Relaxed crystal structures

KCuZrSe3 (Cmcm), relaxed in r2SCAN+rVV10:
{"group": "Cmcm", "cell": {"a": 3.878, "b": 14.428, "c": 10.161}, "sites": [["K", "4c", 0, 0.252, 0.25], ["Cu", "4c", 0, 0.534, 0.25], ["Zr", "4a", 0, 0, 0], ["Se", "4c", 0, 0.9322, 0.25], ["Se", "8f", 0, 0.3739, 0.5534]]}

KCuZrS3 (Cmcm), relaxed in r2SCAN+rVV10:
{"group": "Cmcm", "cell": {"a": 3.736, "b": 13.888, "c": 9.769}, "sites": [["K", "4c", 0, 0.2557, 0.25], ["Cu", "4c", 0, 0.5355, 0.25], ["Zr", "4a", 0, 0, 0], ["S", "4c", 0, 0.9363, 0.25], ["S", "8f", 0, 0.3766, 0.5537]]}

KCuHfSe3 (Cmcm), relaxed in r2SCAN+rVV10:
{"group": "Cmcm", "cell": {"a": 3.851, "b": 14.427, "c": 10.106}, "sites": [["K", "4c", 0, 0.2517, 0.25], ["Cu", "4c", 0, 0.5353, 0.25], ["Hf", "4a", 0, 0, 0], ["Se", "4c", 0, 0.9329, 0.25], ["Se", "8f", 0, 0.3745, 0.5509]]}

NaCuHfS3 (Cmcm), relaxed in r2SCAN+rVV10:
{"group": "Cmcm", "cell": {"a": 3.66, "b": 12.798, "c": 9.677}, "sites": [["Na", "4c", 0, 0.2502, 0.25], ["Cu", "4c", 0, 0.5328, 0.25], ["Hf", "4a", 0, 0, 0], ["S", "4c", 0, 0.9232, 0.25], ["S", "8f", 0, 0.3675, 0.5569]]}

KBaCuO3 (Imm2), relaxed in PBE:
{"group": "Imm2", "cell": {"a": 3.945, "b": 3.942, "c": 13.021}, "sites": [["Cu", "2a", 0, 0, 0], ["O", "2b", 0, 0.5, 0.9831], ["O", "2a", 0, 0, 0.1398], ["O", "2a", 0, 0, 0.8553], ["Ba", "2a", 0, 0, 0.3392], ["K", "2a", 0, 0, 0.6377]]}

NaBaCuO3 (P2/m), relaxed in r2SCAN+rVV10:
{"group": "P2/m", "cell": {"a": 8.214, "b": 3.773, "c": 6.431, "beta": 109.99}, "sites": [["Ba", "1f", 0, 0.5, 0.5], ["Ba", "1h", 0.5, 0.5, 0.5], ["Cu", "2m", 0.1614, 0, 0.1655], ["Na", "2m", 0.3396, 0, 0.8319], ["O", "2m", 0.0705, 0, 0.8587], ["O", "2m", 0.2283, 0, 0.4674], ["O", "2m", 0.3865, 0, 0.1817]]}

SrLuCuTe3 (Cmcm), relaxed in r2SCAN+rVV10:
{"group": "Cmcm", "cell": {"a": 4.288, "b": 14.378, "c": 11.124}, "sites": [["Sr", "4c", 0, 0.245, 0.25], ["Cu", "4c", 0, 0.53, 0.25], ["Lu", "4a", 0, 0, 0], ["Te", "4c", 0, 0.9221, 0.25], ["Te", "8f", 0, 0.3606, 0.5614]]}

CuInHfS3 (Cmcm), relaxed in PBE:
{"group": "Cmcm", "cell": {"a": 3.694, "b": 14.211, "c": 9.759}, "sites": [["In", "4c", 0, 0.2588, 0.25], ["Cu", "4c", 0, 0.5393, 0.25], ["Hf", "4a", 0, 0, 0], ["S", "4c", 0, 0.9378, 0.25], ["S", "8f", 0, 0.3777, 0.5487]]}

LiSrCuO3 (Amm2), relaxed in r2SCAN+rVV10:
{"group": "Amm2", "cell": {"a": 3.482, "b": 3.788, "c": 11.464}, "sites": [["Cu", "2a", 0, 0, 0], ["O", "2a", 0, 0, 0.5102], ["O", "2a", 0, 0, 0.1608], ["O", "2a", 0, 0, 0.8441], ["Li", "2a", 0, 0, 0.3412], ["Sr", "2b", 0.5, 0, 0.6776]]}

NaBaCuO3 (Cmcm), relaxed in r2SCAN+rVV10:
{"group": "Cmcm", "cell": {"a": 3.722, "b": 16.242, "c": 5.643}, "sites": [["Cu", "4c", 0, 0.0826, 0.25], ["Ba", "4c", 0, 0.4066, 0.25], ["Na", "4c", 0, 0.7277, 0.25], ["O", "4a", 0, 0, 0], ["O", "8f", 0, 0.1629, 0.0314]]}

CsCuHfSe3 (Cmcm), relaxed in r2SCAN+rVV10:
{"group": "Cmcm", "cell": {"a": 3.876, "b": 15.868, "c": 10.158}, "sites": [["Cs", "4c", 0, 0.255, 0.25], ["Cu", "4c", 0, 0.5349, 0.25], ["Hf", "4a", 0, 0, 0], ["Se", "4c", 0, 0.9423, 0.25], ["Se", "8f", 0, 0.3861, 0.5489]]}

LiCuHfSe3 (Cmc21), relaxed in PBE:
{"group": "Cmc2_1", "cell": {"a": 3.788, "b": 13.26, "c": 10.334}, "sites": [["Li", "4a", 0, 0.2763, 0.33], ["Cu", "4a", 0, 0.5268, 0.2406], ["Hf", "4a", 0, 0.0022, -0.0352], ["Se", "4a", 0, 0.9097, 0.2319], ["Se", "4a", 0, 0.3711, 0.5483], ["Se", "4a", 0, 0.361, 0.9222]]}

NaCuHfSe3 (Cmcm), relaxed in r2SCAN+rVV10:
{"group": "Cmcm", "cell": {"a": 3.799, "b": 13.39, "c": 10.059}, "sites": [["Na", "4c", 0, 0.2446, 0.25], ["Cu", "4c", 0, 0.5314, 0.25], ["Hf", "4a", 0, 0, 0], ["Se", "4c", 0, 0.9193, 0.25], ["Se", "8f", 0, 0.3654, 0.5564]]}
